Relaxed structures: Fm-3m K2Se(110) on Pnnm FeP2(001)

2 cells of K2Se(110) on 3 of FeP2(001), with [1-10] along [010]; the film is strained by +4.1% and −3.4% in the plane and −0.4% along its normal. The learned potential PET-MAD placed the film on the substrate, for up to three pairs of terminations. DFT then relaxed up to 6 Å on each side of the interface, with the rest of the substrate held and the rest of the film rigid, and the same atoms of each slab alone.

The interface (51 Fe, 28 K, 102 P and 14 Se atoms), relaxed in r2SCAN+rVV10:
195
Lattice="0 5.6211 0 -14.7548 0 0 0 0 53.76" pbc="T T F"
Fe -14.752 0.001 6.931
Fe -9.833 0.001 6.931
Fe -4.915 0.001 6.931
P -13.954 2.02 6.918
P -9.035 2.02 6.918
P -4.117 2.02 6.918
P -10.629 3.601 6.914
P -5.71 3.601 6.914
P -0.792 3.601 6.914
P -11.453 0.743 8.116
P -6.534 0.743 8.116
P -1.616 0.743 8.116
Fe -12.293 2.813 8.142
Fe -7.375 2.813 8.142
Fe -2.457 2.813 8.142
P -13.131 4.885 8.113
P -8.213 4.885 8.113
P -3.294 4.885 8.113
Fe -14.752 0.002 9.542
Fe -9.834 0.002 9.542
Fe -4.915 0.002 9.542
P -13.915 2.074 9.519
P -8.996 2.074 9.519
P -4.078 2.074 9.519
P -10.674 3.555 9.519
P -5.756 3.555 9.519
P -0.838 3.555 9.519
P -11.453 0.731 10.859
P -6.535 0.731 10.859
P -1.617 0.731 10.859
Fe -12.295 2.811 10.861
Fe -7.377 2.811 10.861
Fe -2.459 2.811 10.861
P -13.136 4.89 10.859
P -8.218 4.89 10.859
P -3.299 4.89 10.859
Fe -9.836 0 12.203
Fe -4.918 0 12.203
Fe 0 0 12.203
P -13.915 2.076 12.203
P -8.996 2.076 12.203
P -4.078 2.076 12.203
P -10.677 3.545 12.203
P -5.758 3.545 12.203
P -0.84 3.545 12.203
P -11.456 0.735 13.558
P -6.537 0.735 13.558
P -1.619 0.735 13.558
Fe -12.296 2.811 13.558
Fe -7.377 2.811 13.558
Fe -2.459 2.811 13.558
P -13.136 4.886 13.558
P -8.217 4.886 13.558
P -3.299 4.886 13.558
Fe -9.836 0 14.914
Fe -4.918 0 14.914
Fe 0 0 14.914
P -13.915 2.076 14.914
P -8.996 2.076 14.914
P -4.078 2.076 14.914
P -10.677 3.545 14.914
P -5.758 3.545 14.914
P -0.84 3.545 14.914
P -11.456 0.735 16.269
P -6.537 0.735 16.269
P -1.619 0.735 16.269
Fe -12.296 2.811 16.269
Fe -7.377 2.811 16.269
Fe -2.459 2.811 16.269
P -13.136 4.886 16.269
P -8.217 4.886 16.269
P -3.299 4.886 16.269
Fe -9.836 0 17.624
Fe -4.918 0 17.624
Fe 0 0 17.624
P -13.915 2.076 17.624
P -8.996 2.076 17.624
P -4.078 2.076 17.624
P -10.677 3.545 17.624
P -5.758 3.545 17.624
P -0.84 3.545 17.624
P -11.456 0.735 18.98
P -6.537 0.735 18.98
P -1.619 0.735 18.98
Fe -12.296 2.811 18.98
Fe -7.377 2.811 18.98
Fe -2.459 2.811 18.98
P -13.136 4.886 18.98
P -8.217 4.886 18.98
P -3.299 4.886 18.98
Fe -9.836 0 20.335
Fe -4.918 0 20.335
Fe 0 0 20.335
P -13.915 2.076 20.335
P -8.996 2.076 20.335
P -4.078 2.076 20.335
P -10.677 3.545 20.335
P -5.758 3.545 20.335
P -0.84 3.545 20.335
P -11.456 0.735 21.691
P -6.537 0.735 21.691
P -1.619 0.735 21.691
Fe -12.296 2.811 21.691
Fe -7.377 2.811 21.691
Fe -2.459 2.811 21.691
P -13.136 4.886 21.691
P -8.217 4.886 21.691
P -3.299 4.886 21.691
Fe -9.836 0 23.046
Fe -4.918 0 23.046
Fe 0 0 23.046
P -13.915 2.076 23.046
P -8.996 2.076 23.046
P -4.078 2.076 23.046
P -10.677 3.545 23.046
P -5.758 3.545 23.046
P -0.84 3.545 23.046
P -11.458 0.731 24.403
P -6.528 0.732 24.412
P -1.617 0.734 24.415
Fe -12.305 2.809 24.404
Fe -7.368 2.811 24.404
Fe -2.459 2.81 24.418
P -13.145 4.888 24.411
P -8.214 4.889 24.402
P -3.302 4.887 24.415
P -13.914 2.081 25.749
P -9.002 2.065 25.717
P -4.074 2.06 25.748
P -5.758 3.538 25.75
P -10.671 3.555 25.717
P -0.845 3.559 25.746
Fe -9.836 5.62 25.724
Fe -0.009 0.008 25.766
Fe -4.909 5.611 25.767
Fe -12.266 2.829 27.112
Fe -7.406 2.789 27.113
Fe -2.461 2.809 27.142
P -6.549 0.717 27.173
P -1.594 0.727 27.229
P -11.437 0.753 27.162
P -13.122 4.901 27.17
P -8.234 4.865 27.163
P -3.326 4.89 27.23
P -9.079 1.989 28.341
P -4.154 2.018 28.288
P -13.953 2.08 28.299
P -5.719 3.534 28.302
P -10.597 3.63 28.349
P -0.761 3.599 28.27
Fe -9.836 5.619 28.368
Fe -4.997 0.004 28.498
Fe -14.677 5.61 28.494
Se -5.827 0.327 30.788
K -11.865 2.302 30.765
K -7.842 3.28 30.773
Se -13.89 5.262 30.786
K -0.82 2.403 31.04
K -4.199 3.166 31.089
K -8.009 0.097 33.417
K -11.701 5.48 33.413
Se -9.854 2.788 33.483
K -4.25 0.06 33.637
K -0.695 5.513 33.631
Se -2.475 2.786 33.706
K -11.725 2.785 36.241
K -7.983 2.786 36.242
K -4.347 2.785 36.241
K -0.606 2.786 36.242
Se -13.541 5.595 36.243
Se -6.163 5.595 36.243
Se -9.852 2.785 38.932
Se -2.475 2.785 38.932
K -11.672 5.596 38.931
K -8.036 5.596 38.93
K -4.295 5.596 38.931
K -0.659 5.596 38.93
K -11.725 2.785 41.62
K -7.983 2.786 41.62
K -4.347 2.785 41.62
K -0.606 2.786 41.62
Se -13.541 5.595 41.621
Se -6.163 5.595 41.621
K -11.655 5.601 44.262
K -8.052 5.6 44.255
K -4.278 5.601 44.262
K -0.674 5.6 44.255
Se -9.857 2.791 44.362
Se -2.48 2.791 44.362
Se -13.551 5.602 46.837
Se -6.174 5.602 46.837
K -11.854 2.792 46.927
K -7.875 2.797 46.938
K -4.477 2.792 46.927
K -0.497 2.797 46.938

The strained slab of Fm-3m K2Se(110) alone (28 K and 14 Se atoms), relaxed in r2SCAN+rVV10:
42
Lattice="0 5.6211 0 -14.7548 0 0 0 0 30.24" pbc="T T F"
K -11.855 2.777 7.123
K -7.875 2.782 7.115
K -4.477 2.777 7.123
K -0.498 2.782 7.115
Se -13.552 5.589 7.214
Se -6.174 5.589 7.214
Se -9.858 2.775 9.69
Se -2.481 2.775 9.69
K -11.658 5.585 9.788
K -8.055 5.585 9.794
K -4.281 5.585 9.788
K -0.677 5.585 9.794
K -11.727 2.77 12.429
K -7.985 2.771 12.429
K -4.349 2.77 12.429
K -0.608 2.771 12.429
Se -13.543 5.58 12.431
Se -6.165 5.58 12.431
Se -9.854 2.77 15.12
Se -2.477 2.77 15.12
K -11.674 5.581 15.119
K -8.038 5.581 15.118
K -4.297 5.581 15.119
K -0.661 5.581 15.118
K -11.727 2.77 17.807
K -7.985 2.771 17.808
K -4.349 2.77 17.807
K -0.608 2.771 17.808
Se -13.543 5.58 17.809
Se -6.165 5.58 17.809
K -11.657 5.586 20.449
K -8.054 5.585 20.443
K -4.28 5.586 20.449
K -0.676 5.585 20.443
Se -9.859 2.776 20.549
Se -2.482 2.776 20.549
Se -13.553 5.587 23.025
Se -6.176 5.587 23.025
K -11.856 2.777 23.115
K -7.877 2.782 23.125
K -4.479 2.777 23.115
K -0.499 2.782 23.125
